Relaxed structures from a DFT study of an O vacancy near the interface of amorphous Al2O3 on amorphous InGa3Zn2O8

They can include metastable forms and reference structures, such as a clean host or a free molecule. Learned potentials proposed many of the starting structures, and made any amorphous part.

A periodic cell (Al52Ga30In10O157Zn20), relaxed in r2SCAN:
269
Lattice="11 0 0 0 11 0 0 0 25.3497" pbc="T T T"
Ga 8.363 3.907 0.234
O 7.864 9.384 0.227
O 0.284 9.91 0.28
In 2.507 3.902 0.44
Zn 7.571 0.342 0.719
Zn 3.604 0.676 0.68
O 5.601 7.19 0.729
Ga 9.582 9.094 0.93
Ga 5.534 5.233 0.971
Ga 3.431 7.341 1.006
O 5.776 3.193 1.21
O 3.676 5.469 1.16
O 8.945 5.465 1.16
O 1.509 7.73 1.2
In 10.979 6.19 1.255
O 8.971 2.821 1.618
O 2.985 2.286 1.677
Zn 10.915 2.867 1.698
O 3.289 10.096 1.718
O 0.353 0.986 1.767
Zn 1.434 9.716 1.906
O 8.979 10.56 2.135
O 6.262 0.349 2.171
O 0.785 4.458 2.321
O 9.856 7.798 2.325
Ga 6.022 2.091 2.622
O 5.993 5.504 2.808
Zn 8.294 6.398 2.773
O 3.92 7.814 2.783
O 7.247 7.993 3.099
Ga 10.279 0.38 3.17
Zn 8.684 3.659 3.293
Ga 5.61 7.283 3.339
Ga 3.838 9.849 3.445
Ga 2.811 2.003 3.458
In 7.274 10.011 3.464
O 0.371 9.832 3.604
O 7.265 2.437 3.945
O 4.635 2.528 3.871
Zn 4.76 4.565 3.911
O 0.933 6.711 3.867
Ga 10.701 8.074 3.956
O 2.847 0.331 4.12
Ga 1.256 4.802 4.078
O 9.994 1.861 4.288
O 8.701 5.232 4.31
Zn 2.778 7.131 4.325
O 5.407 9.76 4.389
O 1.745 2.94 4.58
O 3.093 5.209 4.673
O 8.652 10.675 4.918
O 2.943 8.905 5.038
Zn 1.599 10.341 5.142
Ga 8.291 1.512 5.221
O 5.152 7.216 5.167
Ga 5.468 2.432 5.577
O 5.881 4.246 5.626
O 10.013 7.993 5.625
O 0.504 4.693 5.82
Zn 10.678 2.907 5.885
Ga 4.614 8.85 5.977
O 6.637 1.129 6.127
In 7.784 4.984 6.215
Zn 4.778 5.851 6.407
O 8.733 2.863 6.502
In 2.42 3.848 6.537
Zn 10.734 6.328 6.576
O 4.024 2.421 6.742
In 9.093 9.553 6.684
O 0.55 10.284 6.7
O 4.514 10.443 6.993
O 7.058 9.147 7.196
Ga 6.29 10.798 7.424
O 0.936 2.464 7.457
O 9.17 5.755 7.477
O 1.323 7.045 7.462
O 3.618 5.084 7.739
O 6.288 6.006 7.652
Zn 1.468 0.587 7.782
O 4.193 8.04 7.79
Ga 0.847 8.735 7.781
O 8.83 0.232 8.057
Ga 4.417 1.913 8.461
In 8.014 2.194 8.48
O 10.095 8.831 8.462
O 6.101 1.171 8.711
Zn 2.875 6.696 8.698
Ga 3.836 9.786 8.677
In 6.151 7.819 8.778
O 3.118 0.73 8.9
Ga 5.433 4.822 8.941
O 2.01 9.509 8.93
O 7.114 3.988 9.068
Ga 0.364 2.732 9.245
Zn 8.788 5.073 9.214
O 9.632 3.2 9.51
O 5.481 9.722 9.604
O 0.241 0.852 9.687
O 4.482 3.299 9.659
O 1.629 3.947 9.836
Ga 9.576 10.913 9.762
Ga 9.461 7.889 9.898
O 4.825 6.276 9.975
O 7.736 7.332 10.002
Zn 1.896 0.046 10.389
O 10.011 6.206 10.372
O 8.199 0.975 10.534
Zn 6.251 0.265 10.625
O 2.079 6.925 10.594
Ga 3.101 3.341 10.862
O 9.761 9.453 10.966
In 0.734 5.411 11.141
O 3.001 9.826 11.339
O 2.416 1.762 11.525
In 9.069 2.536 11.679
Zn 7.912 6.19 11.667
Ga 4.47 6.266 11.791
O 10.911 3.564 11.943
Ga 2.226 8.287 11.857
O 5.323 1.104 12.076
O 3.583 4.602 12.132
O 8.136 4.374 12.192
O 6.134 6.682 12.44
Zn 3.718 0.203 12.52
O 10.331 1.081 12.8
Ga 1.096 1.55 12.834
Ga 9.825 9.064 12.798
O 3.531 7.456 12.93
O 0.642 8.326 12.941
O 8.619 7.652 12.954
O 0.679 5.623 13.295
O 2.013 0.095 13.53
Ga 6.83 8.034 13.483
Al 10.998 4.058 13.641
O 6.79 9.812 13.607
O 8.09 2.086 13.656
Ga 6.102 1.646 13.75
O 5.999 3.507 13.915
Zn 4.189 4.031 13.885
Al 7.773 3.997 13.891
O 1.243 2.886 14.078
Al 0.681 7.083 14.219
O 9.757 10.023 14.362
Ga 9.451 0.965 14.549
O 9.54 4.077 14.615
Al 3.768 7.515 14.747
O 7.461 5.537 14.889
O 4.189 5.722 15.018
O 5.788 7.623 15.069
O 3.394 9.296 15.069
Al 6.624 10.723 15.077
O 2.075 6.881 15.246
Al 2.047 10.495 15.157
O 10.354 7.271 15.324
O 3.146 3.54 15.582
Al 5.858 5.888 15.688
Al 1.431 2.529 15.844
Al 2.381 5.214 15.766
Al 8.774 6.496 15.751
O 8.126 0.312 15.897
O 10.553 1.932 15.911
Al 9.997 9.015 15.851
O 8.332 8.27 16.039
O 0.706 9.672 16.04
O 2.307 0.988 16.059
O 0.798 4.345 16.188
Al 9.852 3.604 16.391
O 5.803 9.852 16.385
Al 6.684 8.306 16.714
Al 4.148 9.38 16.685
O 5.695 4.404 16.792
O 8.086 2.905 16.897
Al 4.13 3.719 17.045
O 9.056 5.204 16.97
O 4.172 7.666 17.025
O 6.849 6.511 17.177
Al 7.984 1.22 17.421
Al 7.377 4.465 17.389
O 2.893 5.172 17.556
O 2.986 10.21 17.613
O 4.274 2.21 17.829
O 1.601 2.555 17.803
Al 1.218 9.61 17.776
Al 2.737 1.033 17.929
Al 3.026 6.976 18.147
O 10.354 3.467 18.238
Al 1.178 4.311 18.242
O 1.544 7.922 18.186
O 10.342 9.122 18.182
O 6.541 0.667 18.303
O 6.974 8.66 18.439
O 9.398 0.816 18.462
Al 10.964 1.795 18.545
O 0.992 0.217 18.579
O 0.235 5.758 18.566
Al 7.37 6.947 18.921
Al 9.549 5.094 18.965
Al 10.872 7.46 18.956
O 7.622 4.809 19.103
O 9.109 6.908 19.099
Al 5.206 1.605 19.253
Al 6.465 10.145 19.395
Al 9.535 10.256 19.355
O 3.491 0.89 19.674
O 4.845 9.365 19.687
O 3.578 6.78 19.775
O 1.964 4.258 20.013
O 6.061 2.964 20.141
O 6.085 6.497 20.068
O 0.546 1.9 20.252
O 8.043 10.109 20.252
Al 1.073 0.156 20.477
Al 6.273 4.752 20.52
O 5.838 0.518 20.638
O 2.171 9.722 20.572
O 9.888 4.734 20.683
O 0.299 7.503 20.676
Al 5.027 7.849 20.673
Al 3.842 10.438 20.695
Al 3.019 5.488 20.81
O 10.518 10.355 20.788
Al 1.391 3.054 21.218
O 4.462 4.627 21.377
Al 6.671 1.874 21.489
Al 0.14 5.845 21.546
Al 1.816 8.153 21.549
O 6.353 8.582 21.672
O 1.901 6.25 21.932
O 3.683 8.223 21.887
Al 7.704 9.589 21.916
O 8.349 2.371 21.985
O 7.287 4.915 22.038
O 2.78 2.471 22.228
Al 8.972 4.242 22.158
O 1.123 0.401 22.27
O 0.508 3.99 22.396
O 4.009 10.938 22.482
Al 10.722 10.193 22.601
Al 4.216 3.426 22.663
O 9.196 9.068 22.732
O 9.875 6.053 22.778
O 7.203 0.109 22.881
O 5.714 2.498 22.851
Al 2.583 0.852 23.045
O 0.908 8.835 23.044
O 5.079 6.4 23.422
Al 8.532 1.372 23.471
Al 6.655 5.783 23.46
Al 4.291 7.922 23.495
Al 5.469 10.813 23.534
Al 9.324 7.486 23.565
O 10.041 0.496 23.877
O 9.329 3.791 23.951
Al 0.096 3.982 24.076
O 7.657 7.122 24.066
O 5.448 9.158 24.172
O 4.091 3.505 24.424
O 2.955 8.016 24.641
O 2.16 0.579 24.698
Al 5.755 2.619 24.771
O 6.688 4.587 24.835
Al 1.13 8.397 24.792
O 5.167 0.889 24.894
O 7.588 1.936 24.874
O 0.972 5.184 25.002
O 10.343 7.714 25.001
O 0.559 2.611 25.095
Al 6.648 8.209 25.086
Al 0.452 0.766 25.24

A periodic cell (Al52Ga30In10O157Zn20, charge +1, net moment 1 μB), relaxed in r2SCAN:
269
Lattice="11 0 0 0 11 0 0 0 25.3497" pbc="T T T"
Ga 8.36 3.909 0.229
O 7.865 9.392 0.222
O 0.283 9.912 0.279
In 2.507 3.904 0.441
Zn 7.566 0.348 0.717
Zn 3.605 0.678 0.678
O 5.591 7.193 0.704
Ga 9.582 9.1 0.927
Ga 5.534 5.237 0.966
Ga 3.436 7.342 1.001
O 5.78 3.2 1.208
O 3.677 5.469 1.164
O 8.944 5.467 1.157
In 10.978 6.193 1.25
O 1.512 7.73 1.198
O 8.968 2.825 1.617
O 2.988 2.288 1.676
Zn 10.911 2.873 1.693
O 3.287 10.104 1.722
O 0.358 0.993 1.764
Zn 1.435 9.708 1.904
O 8.976 10.564 2.136
O 6.259 0.357 2.172
O 0.785 4.462 2.317
O 9.854 7.803 2.322
Ga 6.019 2.098 2.619
O 5.995 5.512 2.802
Zn 8.29 6.412 2.757
O 3.924 7.819 2.78
O 7.24 8.003 3.086
Ga 10.284 0.384 3.157
Zn 8.666 3.686 3.273
Ga 5.61 7.286 3.344
Ga 3.839 9.86 3.447
Ga 2.804 2.002 3.454
In 7.269 10.016 3.459
O 0.366 9.833 3.601
O 4.628 2.538 3.866
O 7.26 2.454 3.944
Zn 4.749 4.575 3.893
O 0.92 6.713 3.87
Ga 10.691 8.077 3.957
O 2.845 0.335 4.132
Ga 1.249 4.806 4.074
O 9.998 1.851 4.289
O 8.703 5.25 4.302
Zn 2.768 7.133 4.299
O 5.404 9.768 4.399
O 1.741 2.943 4.579
O 3.088 5.215 4.673
O 8.626 10.679 4.932
O 2.933 8.9 5.033
Zn 1.588 10.335 5.135
Ga 8.295 1.525 5.207
O 5.163 7.219 5.172
Ga 5.465 2.453 5.566
O 5.875 4.264 5.618
O 10.02 8.004 5.637
O 0.502 4.694 5.82
Zn 10.686 2.905 5.865
Ga 4.596 8.842 5.97
O 6.639 1.162 6.133
In 7.783 4.994 6.196
Zn 4.774 5.853 6.407
O 8.736 2.877 6.494
In 2.425 3.849 6.522
Zn 10.726 6.324 6.568
O 4.028 2.421 6.744
In 9.093 9.565 6.686
O 0.547 10.282 6.706
O 4.505 10.434 6.994
O 7.062 9.161 7.223
Ga 6.28 10.808 7.372
O 0.939 2.462 7.451
O 9.155 5.772 7.477
O 1.294 7.034 7.497
O 3.618 5.075 7.743
O 6.285 5.997 7.662
Zn 1.486 0.591 7.751
O 4.184 8.029 7.783
Ga 0.829 8.732 7.786
O 8.846 0.253 8.056
Ga 4.413 1.899 8.459
In 8.005 2.193 8.456
O 10.081 8.858 8.495
O 6.095 1.138 8.713
Zn 2.861 6.685 8.699
Ga 3.828 9.768 8.671
In 6.14 7.814 8.773
O 3.11 0.72 8.899
Ga 5.416 4.812 8.933
O 2.005 9.494 8.93
O 7.099 3.971 9.084
Ga 0.36 2.728 9.225
Zn 8.762 5.069 9.195
O 9.626 3.199 9.514
O 0.229 0.863 9.709
O 4.479 3.28 9.666
O 5.433 9.674 9.654
Ga 9.581 10.897 9.754
O 1.608 3.948 9.853
Ga 9.436 7.895 9.916
O 4.795 6.264 9.971
O 7.707 7.357 10.032
Zn 1.867 0.021 10.363
O 9.947 6.198 10.414
Zn 6.287 0.194 10.57
O 8.196 0.952 10.551
O 2.033 6.91 10.608
Ga 3.088 3.35 10.854
O 9.764 9.454 10.993
In 0.69 5.41 11.155
O 2.943 9.806 11.345
O 2.451 1.753 11.531
In 9.096 2.537 11.645
Zn 7.924 6.172 11.673
Ga 4.466 6.257 11.783
Ga 2.18 8.265 11.869
O 10.913 3.566 11.967
O 5.343 0.998 12.086
O 3.613 4.579 12.146
O 8.101 4.334 12.211
O 6.13 6.662 12.447
Zn 3.679 0.171 12.488
O 10.351 1.091 12.812
Ga 1.118 1.56 12.825
Ga 9.826 9.073 12.826
O 3.527 7.455 12.908
O 8.598 7.675 12.97
O 0.621 8.326 12.993
O 0.621 5.638 13.33
O 2.015 0.098 13.538
Ga 6.815 8.031 13.466
Ga 6.244 1.616 13.557
O 8.094 2.014 13.635
O 6.769 9.844 13.58
Al 0.004 4.049 13.671
Zn 4.201 4.007 13.897
Al 7.785 3.989 13.92
O 6.006 3.4 13.99
O 1.267 2.885 14.078
Al 0.627 7.086 14.28
O 9.734 10.032 14.403
Ga 9.527 0.966 14.562
O 9.523 3.987 14.612
Al 3.755 7.511 14.706
O 7.455 5.53 14.884
O 4.192 5.726 14.999
O 5.781 7.635 15.059
O 3.402 9.284 15.072
Al 6.8 10.559 15.135
O 2.071 6.883 15.25
Al 2.061 10.498 15.161
O 10.302 7.29 15.403
O 3.162 3.546 15.593
Al 5.854 5.894 15.676
Al 1.458 2.53 15.844
Al 2.378 5.214 15.766
Al 8.688 6.551 15.843
O 8.139 0.373 15.909
O 10.581 1.919 15.926
Al 9.995 9.039 15.932
O 8.263 8.374 16.028
O 0.722 9.682 16.033
O 2.343 0.993 16.054
O 0.796 4.341 16.158
Al 9.866 3.601 16.399
O 5.807 9.865 16.389
Al 4.151 9.377 16.686
O 5.692 4.443 16.81
Al 6.628 8.292 16.767
O 8.082 2.904 16.912
O 9.063 5.19 16.963
Al 4.133 3.734 17.066
O 6.932 6.518 17.137
O 4.249 7.673 17.074
Al 7.382 4.459 17.398
Al 7.98 1.236 17.463
O 2.897 5.183 17.554
O 2.996 10.215 17.605
O 4.297 2.216 17.828
O 1.621 2.564 17.796
Al 1.24 9.621 17.766
Al 2.757 1.04 17.932
O 10.329 9.128 18.117
O 10.369 3.466 18.234
Al 3.047 6.984 18.155
O 1.56 7.932 18.168
O 6.542 0.65 18.311
Al 1.194 4.31 18.263
O 9.409 0.819 18.459
Al 10.977 1.794 18.54
O 0.247 5.758 18.543
O 6.955 8.635 18.472
O 0.999 0.221 18.566
Al 10.892 7.457 18.936
Al 9.564 5.097 18.956
Al 7.386 6.928 18.952
O 7.627 4.836 19.102
O 9.129 6.918 19.069
Al 5.214 1.601 19.263
Al 9.544 10.256 19.344
Al 6.46 10.13 19.433
O 3.496 0.894 19.67
O 4.826 9.367 19.675
O 3.574 6.781 19.785
O 1.965 4.26 20.017
O 6.082 2.958 20.137
O 6.073 6.487 20.065
O 0.555 1.902 20.242
O 8.059 10.123 20.244
Al 1.079 0.158 20.473
Al 6.263 4.745 20.535
O 5.838 0.513 20.645
O 2.171 9.724 20.559
O 9.895 4.745 20.671
O 0.312 7.503 20.655
Al 5.024 7.852 20.668
Al 3.839 10.437 20.699
Al 3.02 5.489 20.822
O 10.532 10.34 20.769
Al 1.389 3.053 21.224
O 4.462 4.614 21.37
Al 6.684 1.865 21.499
Al 0.143 5.851 21.547
Al 1.82 8.159 21.546
O 6.368 8.608 21.619
O 1.902 6.256 21.937
O 3.686 8.24 21.883
Al 7.717 9.605 21.913
O 8.361 2.379 21.98
O 7.292 4.919 22.035
O 2.776 2.474 22.23
Al 8.98 4.25 22.154
O 1.123 0.405 22.262
O 0.5 3.995 22.391
O 4.007 10.947 22.48
Al 10.726 10.196 22.597
Al 4.216 3.421 22.666
O 9.202 9.074 22.727
O 5.716 2.498 22.848
O 9.871 6.06 22.767
O 7.208 0.126 22.869
Al 2.58 0.854 23.045
O 0.91 8.837 23.037
O 5.083 6.409 23.379
Al 8.546 1.389 23.473
Al 6.657 5.788 23.456
Al 4.29 7.927 23.492
Al 5.471 10.824 23.528
Al 9.324 7.492 23.563
O 10.048 0.5 23.872
O 9.331 3.793 23.948
Al 0.098 3.983 24.077
O 7.655 7.131 24.056
O 5.458 9.162 24.147
O 4.093 3.507 24.424
O 2.957 8.02 24.637
O 2.161 0.576 24.696
Al 5.757 2.623 24.771
O 6.687 4.594 24.829
Al 1.131 8.399 24.789
O 5.172 0.891 24.895
O 7.591 1.945 24.872
O 0.973 5.187 24.998
O 10.344 7.716 24.997
O 0.563 2.613 25.092
Al 6.649 8.218 25.079
Al 0.455 0.767 25.24

A periodic cell (Al52Ga30In10O157Zn20), relaxed in r2SCAN:
269
Lattice="11 0 0 0 11 0 0 0 25.3497" pbc="T T T"
Ga 8.363 3.905 0.23
O 7.871 9.388 0.22
O 0.282 9.919 0.281
In 2.519 3.905 0.428
Zn 7.571 0.344 0.709
Zn 3.612 0.675 0.668
O 5.623 7.203 0.75
Ga 9.585 9.097 0.926
Ga 5.543 5.245 0.96
Ga 3.42 7.345 1.014
O 5.791 3.195 1.204
O 3.684 5.475 1.153
O 8.943 5.464 1.159
In 10.974 6.196 1.247
O 1.503 7.737 1.202
O 8.969 2.817 1.616
O 2.99 2.288 1.665
Zn 10.917 2.874 1.692
O 3.289 10.107 1.723
O 0.357 0.993 1.765
Zn 1.435 9.721 1.904
O 8.977 10.558 2.138
O 6.269 0.348 2.167
O 0.775 4.467 2.322
O 9.853 7.797 2.321
Ga 6.024 2.089 2.614
O 5.992 5.502 2.806
Zn 8.29 6.389 2.774
O 3.913 7.818 2.787
O 7.252 7.987 3.127
Ga 10.28 0.383 3.159
Zn 8.681 3.642 3.294
Ga 5.607 7.282 3.33
Ga 2.805 1.999 3.445
Ga 3.833 9.854 3.451
In 7.274 10.008 3.465
O 0.364 9.832 3.599
O 4.631 2.524 3.858
Zn 4.754 4.56 3.9
O 0.931 6.716 3.885
O 7.252 2.426 3.96
Ga 10.693 8.074 3.955
O 2.835 0.333 4.124
Ga 1.252 4.805 4.075
O 9.98 1.855 4.284
O 8.699 5.216 4.31
Zn 2.779 7.134 4.34
O 5.404 9.77 4.392
O 1.738 2.937 4.566
O 3.09 5.204 4.67
O 8.64 10.666 4.937
O 2.939 8.914 5.046
Zn 1.582 10.338 5.138
Ga 8.286 1.5 5.234
O 5.136 7.219 5.162
Ga 5.475 2.422 5.559
O 5.873 4.241 5.622
O 9.998 7.984 5.623
O 0.5 4.677 5.819
Zn 10.678 2.893 5.867
Ga 4.617 8.857 5.979
O 6.637 1.129 6.153
In 7.776 4.971 6.209
Zn 4.766 5.847 6.397
O 8.74 2.842 6.523
In 2.418 3.832 6.521
Zn 10.725 6.316 6.556
O 4.021 2.408 6.718
In 9.085 9.541 6.696
O 0.504 10.271 6.683
O 4.524 10.441 7.006
O 7.047 9.126 7.189
O 0.926 2.424 7.441
O 1.318 7.034 7.434
Ga 6.304 10.785 7.447
O 9.168 5.738 7.469
O 6.278 5.997 7.643
O 3.604 5.076 7.73
Zn 1.472 0.545 7.766
O 4.18 8.035 7.795
Ga 0.825 8.716 7.758
O 8.778 0.198 8.11
Ga 4.416 1.889 8.43
In 8.004 2.186 8.504
O 10.089 8.805 8.477
O 6.096 1.162 8.732
Zn 2.851 6.682 8.693
Ga 3.83 9.777 8.681
In 6.137 7.807 8.774
O 3.11 0.728 8.895
Ga 5.418 4.815 8.925
O 1.988 9.534 8.874
O 7.105 3.985 9.066
Ga 0.335 2.695 9.209
Zn 8.774 5.068 9.199
O 9.625 3.199 9.558
O 4.466 3.285 9.621
O 5.483 9.715 9.602
O 0.195 0.834 9.712
O 1.558 3.936 9.824
Ga 9.533 10.897 9.819
Ga 9.457 7.873 9.914
O 4.811 6.263 9.967
O 7.724 7.331 9.998
Zn 1.863 0.021 10.367
O 9.964 6.176 10.412
Zn 6.246 0.25 10.633
O 8.186 0.992 10.59
O 2.014 6.918 10.558
Ga 3.056 3.322 10.779
O 9.711 9.422 11.013
In 0.703 5.383 11.182
O 2.987 9.792 11.288
O 2.384 1.745 11.464
Zn 7.913 6.168 11.629
In 9.092 2.572 11.708
Ga 4.47 6.241 11.787
Ga 2.207 8.257 11.836
O 3.537 4.589 12.045
O 5.303 1.056 12.096
O 10.923 3.584 12.124
O 8.008 4.339 12.184
O 6.138 6.623 12.427
Zn 3.663 0.183 12.477
O 10.285 1.115 12.847
Ga 1.064 1.588 12.793
O 3.536 7.442 12.9
O 0.652 8.339 12.949
Ga 9.802 8.995 12.855
O 8.662 7.511 13.025
O 0.805 5.68 13.287
O 1.96 0.089 13.47
Ga 6.853 7.926 13.508
O 6.94 9.7 13.587
O 7.994 2.219 13.742
Ga 6.086 1.447 13.78
Zn 3.676 3.88 13.798
Al 7.997 4.04 13.908
Al 0.23 4.136 13.865
O 1.531 2.89 13.993
Al 0.75 7.118 14.252
O 5.277 2.989 14.438
O 9.766 9.993 14.396
Ga 9.495 0.954 14.584
O 9.616 4.219 14.605
Al 3.786 7.501 14.725
O 7.407 5.449 14.868
O 4.163 5.677 14.991
O 3.439 9.322 15.014
O 5.772 7.557 15.064
Al 2.061 10.5 15.103
Al 6.77 10.594 15.072
O 2.127 6.932 15.283
O 10.399 7.287 15.335
Al 8.825 6.462 15.637
Al 5.803 5.812 15.714
O 10.612 2.013 15.801
Al 1.515 2.587 15.838
O 3.115 3.569 15.757
O 8.224 0.296 15.915
O 0.775 4.381 15.856
Al 2.49 5.269 15.909
Al 10.003 9.004 15.937
O 2.324 1.006 15.995
O 8.306 8.192 16.006
O 0.739 9.69 16.011
Al 4.734 3.01 16.168
Al 9.927 3.673 16.388
O 5.867 9.804 16.367
Al 4.184 9.405 16.639
O 5.77 4.29 16.74
Al 6.663 8.221 16.726
O 8.161 2.925 16.882
O 9.069 5.249 16.943
O 4.181 7.709 17.046
O 6.778 6.446 17.202
Al 8.08 1.246 17.417
Al 7.41 4.489 17.376
O 4.479 1.924 17.502
O 2.625 5.418 17.648
O 3.017 10.239 17.56
Al 1.252 9.678 17.731
Al 2.82 1.067 17.84
O 1.641 2.619 17.78
O 10.279 9.162 18.065
O 10.425 3.522 18.202
Al 2.99 7.076 18.179
O 6.671 0.649 18.297
O 1.514 8.034 18.253
Al 1.298 4.399 18.39
O 6.988 8.623 18.435
O 9.484 0.876 18.454
Al 0.048 1.856 18.542
O 1.033 0.255 18.56
O 0.218 5.79 18.608
Al 7.369 6.919 18.935
Al 9.566 5.126 18.978
Al 10.866 7.502 18.963
Al 5.283 1.613 19.119
O 7.653 4.828 19.099
O 9.108 6.939 19.128
Al 9.564 10.297 19.314
Al 6.506 10.122 19.365
O 3.559 1.009 19.573
O 4.86 9.4 19.657
O 3.572 6.859 19.808
O 6.072 2.969 20.083
O 1.994 4.29 20.092
O 6.077 6.501 20.082
O 0.594 1.934 20.248
O 8.079 10.135 20.227
Al 1.103 0.182 20.462
Al 6.264 4.756 20.505
O 5.825 0.525 20.587
O 2.261 9.815 20.587
Al 3.936 10.574 20.638
O 9.912 4.738 20.689
O 0.32 7.553 20.683
Al 5.02 7.886 20.657
O 10.562 10.347 20.742
Al 3.054 5.545 20.841
Al 1.411 3.066 21.261
Al 6.664 1.882 21.45
O 4.483 4.643 21.388
Al 0.157 5.881 21.547
Al 1.86 8.205 21.538
O 6.369 8.614 21.635
O 3.704 8.227 21.91
Al 7.725 9.606 21.887
O 8.348 2.378 21.963
O 7.29 4.917 22.026
O 1.909 6.287 21.95
Al 8.978 4.252 22.149
O 2.798 2.469 22.241
O 1.111 0.439 22.263
O 0.52 4.005 22.416
O 4.039 10.977 22.463
Al 10.735 10.209 22.577
Al 4.23 3.428 22.658
O 9.213 9.084 22.71
O 5.726 2.501 22.829
O 9.88 6.071 22.769
O 7.208 0.117 22.854
Al 2.589 0.842 23.037
O 0.933 8.873 23.039
Al 8.53 1.379 23.449
Al 6.665 5.787 23.45
O 5.089 6.405 23.459
Al 4.295 7.924 23.509
Al 5.483 10.817 23.523
Al 9.328 7.504 23.551
O 10.04 0.504 23.864
O 9.329 3.801 23.945
Al 0.094 3.989 24.084
O 7.664 7.132 24.052
O 5.457 9.164 24.166
O 4.109 3.509 24.421
O 2.164 0.571 24.691
O 2.96 8.03 24.654
Al 5.767 2.622 24.762
O 6.697 4.592 24.828
Al 1.134 8.413 24.785
O 5.181 0.891 24.889
O 7.595 1.939 24.861
O 0.977 5.187 25.009
O 10.349 7.725 24.988
O 0.561 2.614 25.094
Al 6.655 8.211 25.079
Al 0.453 0.769 25.23
